Relaxed structures: Pm-3m CoAl(110) on Pm-3m NiAl(111)

5 cells of CoAl(110) on 4 of NiAl(111), with [1-10] along [10-1]; the film is strained by +1.5% and −0.6% in the plane and +0.1% along its normal. The learned potential PET-MAD placed the film on the substrate, for up to three pairs of terminations. DFT then relaxed up to 6 Å on each side of the interface, with the rest of the substrate held and the rest of the film rigid, and the same atoms of each slab alone.

The interface (58 Al, 30 Co and 28 Ni atoms), relaxed in r2SCAN+rVV10:
116
Lattice="4.0408 0 0 0 13.9976 0 0 0 35.84" pbc="T T F"
Al 2.017 1.165 6.8
Al 4.037 4.664 6.8
Al 2.017 8.164 6.8
Al 4.037 11.663 6.8
Ni 4.039 -0.001 7.609
Ni 2.018 3.498 7.609
Ni 4.039 6.998 7.609
Ni 2.018 10.497 7.609
Al 4.037 2.331 8.3
Al 2.017 5.831 8.3
Al 4.037 9.33 8.3
Al 2.017 12.829 8.3
Ni 2.016 1.164 9.235
Ni 4.037 4.664 9.235
Ni 2.016 8.163 9.235
Ni 4.037 11.662 9.235
Al 4.039 -0.001 10.031
Al 2.019 3.498 10.031
Al 4.039 6.997 10.031
Al 2.019 10.497 10.031
Ni 4.039 2.331 10.844
Ni 2.018 5.831 10.844
Ni 4.039 9.33 10.844
Ni 2.018 12.83 10.844
Al 2.018 1.165 11.681
Al 4.038 4.664 11.681
Al 2.018 8.164 11.681
Al 4.038 11.663 11.681
Ni 1.992 3.505 12.501
Ni 0.017 6.998 12.513
Ni 2.047 10.504 12.502
Ni 4.017 13.988 12.507
Al 4.008 2.329 13.315
Al 2.034 5.833 13.331
Al 0.032 9.332 13.308
Al 1.993 12.826 13.339
Ni 1.965 1.161 14.169
Ni 4.01 4.652 14.184
Ni 2.103 8.16 14.2
Ni 4.024 11.663 14.202
Al 3.95 0.002 14.908
Al 1.99 3.503 14.902
Al 0.095 6.99 14.926
Al 2.032 10.509 14.923
Ni 0.036 9.356 15.717
Ni 4.023 2.357 15.774
Ni 2.159 5.837 15.817
Ni 1.843 12.849 15.83
Al 1.923 1.225 16.741
Al 0.167 4.709 16.76
Al 2.331 8.179 16.763
Al 3.687 11.668 16.865
Ni 3.892 0.069 17.183
Ni 2.229 3.545 17.186
Ni 0.361 7.082 17.233
Ni 1.625 10.426 17.224
Co 3.01 1.726 19.013
Al 1.011 8.747 19.039
Al 0.978 3.116 19.091
Co 3.09 4.549 19.133
Al 1.067 5.889 19.114
Co 2.987 7.345 19.116
Co 3.133 10.178 19.055
Co 3.059 12.929 19.09
Al 1.045 0.343 19.164
Al 1.065 11.587 19.167
Al 3.056 8.748 21.046
Al 3.058 0.35 21.061
Co 1.033 1.751 21.105
Al 3.047 3.137 21.057
Co 1.029 4.541 21.111
Al 3.05 5.948 21.084
Co 1.027 7.351 21.093
Co 1.046 10.13 21.096
Al 3.07 11.533 21.073
Co 1.045 12.941 21.124
Al 1.038 0.346 23.085
Co 3.056 1.744 23.072
Al 1.033 3.147 23.083
Co 3.051 4.541 23.075
Al 1.033 5.947 23.079
Co 3.057 7.347 23.07
Al 1.036 8.739 23.078
Co 3.057 10.138 23.07
Al 1.04 11.534 23.083
Co 3.063 12.942 23.075
Al 3.056 0.344 25.073
Co 1.037 1.744 25.064
Al 3.056 3.143 25.073
Co 1.037 4.543 25.064
Al 3.056 5.943 25.073
Co 1.037 7.343 25.064
Al 3.056 8.742 25.073
Co 1.037 10.142 25.064
Al 3.056 11.542 25.073
Co 1.037 12.942 25.064
Co 3.056 1.742 27.023
Co 3.056 4.542 27.023
Co 3.056 7.342 27.023
Co 3.056 10.141 27.023
Co 3.056 12.941 27.023
Al 1.036 0.344 27.063
Al 1.036 3.143 27.063
Al 1.036 5.943 27.063
Al 1.036 8.742 27.063
Al 1.036 11.542 27.063
Co 1.036 1.742 28.955
Co 1.036 4.541 28.955
Co 1.036 7.341 28.955
Co 1.036 10.14 28.955
Co 1.036 12.94 28.955
Al 3.056 0.344 29.11
Al 3.056 3.144 29.11
Al 3.056 5.943 29.11
Al 3.056 8.743 29.11
Al 3.056 11.542 29.11

The strained slab of Pm-3m CoAl(110) alone (30 Al and 30 Co atoms), relaxed in r2SCAN+rVV10:
60
Lattice="4.0408 0 0 0 13.9976 0 0 0 24" pbc="T T F"
Al 1.034 0.344 6.926
Al 1.034 3.144 6.926
Al 1.034 5.943 6.926
Al 1.034 8.743 6.926
Al 1.034 11.542 6.926
Co 3.055 1.744 7.1
Co 3.055 4.543 7.1
Co 3.055 7.343 7.1
Co 3.055 10.142 7.1
Co 3.055 12.942 7.1
Al 3.055 0.344 9.002
Co 1.035 1.744 9.028
Al 3.055 3.144 9.002
Co 1.035 4.543 9.028
Al 3.055 5.943 9.002
Co 1.035 7.343 9.028
Al 3.055 8.743 9.002
Co 1.035 10.142 9.028
Al 3.055 11.542 9.002
Co 1.035 12.942 9.028
Al 1.034 0.344 10.996
Co 3.055 1.744 11.006
Al 1.034 3.143 10.996
Co 3.055 4.543 11.006
Al 1.034 5.943 10.996
Co 3.055 7.343 11.006
Al 1.034 8.743 10.996
Co 3.055 10.142 11.006
Al 1.034 11.542 10.996
Co 3.055 12.942 11.006
Al 3.054 0.344 12.998
Co 1.035 1.744 12.989
Al 3.054 3.143 12.998
Co 1.035 4.543 12.989
Al 3.054 5.943 12.998
Co 1.035 7.343 12.989
Al 3.054 8.742 12.998
Co 1.035 10.142 12.989
Al 3.054 11.542 12.998
Co 1.035 12.942 12.989
Co 3.055 1.743 14.948
Co 3.055 4.542 14.948
Co 3.055 7.342 14.948
Co 3.055 10.141 14.948
Co 3.055 12.941 14.948
Al 1.034 0.344 14.988
Al 1.034 3.143 14.988
Al 1.034 5.943 14.988
Al 1.034 8.742 14.988
Al 1.034 11.542 14.988
Co 1.034 1.742 16.88
Co 1.034 4.542 16.88
Co 1.034 7.341 16.88
Co 1.034 10.141 16.88
Co 1.034 12.94 16.88
Al 3.054 0.344 17.035
Al 3.054 3.144 17.035
Al 3.054 5.943 17.035
Al 3.054 8.743 17.035
Al 3.054 11.542 17.035

The interface (58 Al, 30 Co and 28 Ni atoms), relaxed in r2SCAN+rVV10:
116
Lattice="4.0408 0 0 0 13.9976 0 0 0 35.84" pbc="T T F"
Ni 0.001 2.332 6.788
Ni 2.022 5.831 6.788
Ni 0.001 9.331 6.788
Ni 2.022 12.83 6.788
Al 2.02 1.166 7.301
Al 0 4.665 7.301
Al 2.02 8.165 7.301
Al 0 11.664 7.301
Ni 0.001 0 8.136
Ni 2.021 3.499 8.136
Ni 0.001 6.998 8.136
Ni 2.021 10.498 8.136
Al 4.04 2.332 9.044
Al 2.019 5.832 9.044
Al 4.04 9.331 9.044
Al 2.019 12.83 9.044
Ni 2.018 1.165 9.837
Ni 4.039 4.664 9.837
Ni 2.018 8.164 9.837
Ni 4.039 11.663 9.837
Al 4.04 -0.001 10.63
Al 2.02 3.499 10.63
Al 4.04 6.998 10.63
Al 2.02 10.498 10.63
Ni 0.001 2.333 11.481
Ni 2.022 5.833 11.481
Ni 0.001 9.332 11.481
Ni 2.022 12.831 11.481
Al 2.03 1.154 12.307
Al 0.008 4.666 12.291
Al 2.014 8.17 12.288
Al 4.037 11.671 12.298
Ni 2.047 3.497 13.116
Ni 4.029 6.994 13.13
Ni 2.006 10.506 13.151
Ni 0.016 13.991 13.172
Al 2.006 5.835 13.936
Al 4.027 9.335 13.938
Al 0.018 2.323 13.952
Al 2.035 12.835 14.006
Ni 2.039 1.164 14.81
Ni 4.034 4.674 14.784
Ni 2.001 8.178 14.774
Ni 4.04 11.663 14.774
Al 2.022 3.502 15.561
Al 3.981 6.988 15.579
Al 2.018 10.506 15.623
Al 0.067 13.991 15.671
Ni 0.12 2.381 16.397
Ni 1.843 5.827 16.381
Ni 0.012 9.29 16.387
Ni 2.063 12.827 16.601
Al 3.73 4.683 17.145
Al 2.085 8.132 17.119
Al 4.038 11.587 17.104
Al 2.269 1.258 17.165
Co 2.921 2.979 18.997
Al 0.894 9.94 19.024
Co 2.916 5.781 19.086
Al 0.847 7.136 19.131
Co 2.911 11.436 19.136
Al 0.916 12.857 19.096
Co 2.872 0.181 19.152
Al 0.791 1.608 19.153
Al 0.977 4.377 19.229
Co 2.916 8.59 19.186
Co 0.863 0.194 21.127
Al 2.892 1.597 21.083
Co 0.899 2.983 21.138
Al 2.922 4.383 21.084
Co 0.876 5.791 21.143
Al 2.9 7.184 21.102
Co 0.89 8.595 21.117
Al 2.902 10.003 21.09
Co 0.873 11.388 21.093
Al 2.892 12.79 21.108
Co 2.896 0.192 23.098
Al 0.879 1.584 23.108
Co 2.906 2.99 23.094
Al 0.885 4.39 23.11
Co 2.902 5.789 23.097
Al 0.881 7.199 23.105
Co 2.9 8.594 23.095
Al 0.879 9.994 23.093
Co 2.898 11.388 23.094
Al 0.876 12.784 23.096
Co 0.88 0.192 25.086
Al 2.9 1.591 25.096
Co 0.88 2.991 25.086
Al 2.9 4.391 25.096
Co 0.88 5.79 25.086
Al 2.9 7.19 25.096
Co 0.88 8.59 25.086
Al 2.9 9.99 25.096
Co 0.88 11.39 25.086
Al 2.9 12.789 25.096
Co 2.9 0.19 27.046
Co 2.9 2.99 27.046
Co 2.9 5.79 27.046
Co 2.9 8.589 27.046
Co 2.9 11.389 27.046
Al 0.879 1.591 27.085
Al 0.879 4.391 27.085
Al 0.879 7.19 27.085
Al 0.879 9.99 27.085
Al 0.879 12.789 27.085
Co 0.879 0.19 28.977
Co 0.879 2.989 28.977
Co 0.879 5.789 28.977
Co 0.879 8.588 28.977
Co 0.879 11.388 28.977
Al 2.899 1.592 29.132
Al 2.899 4.391 29.132
Al 2.899 7.191 29.132
Al 2.899 9.99 29.132
Al 2.899 12.79 29.132
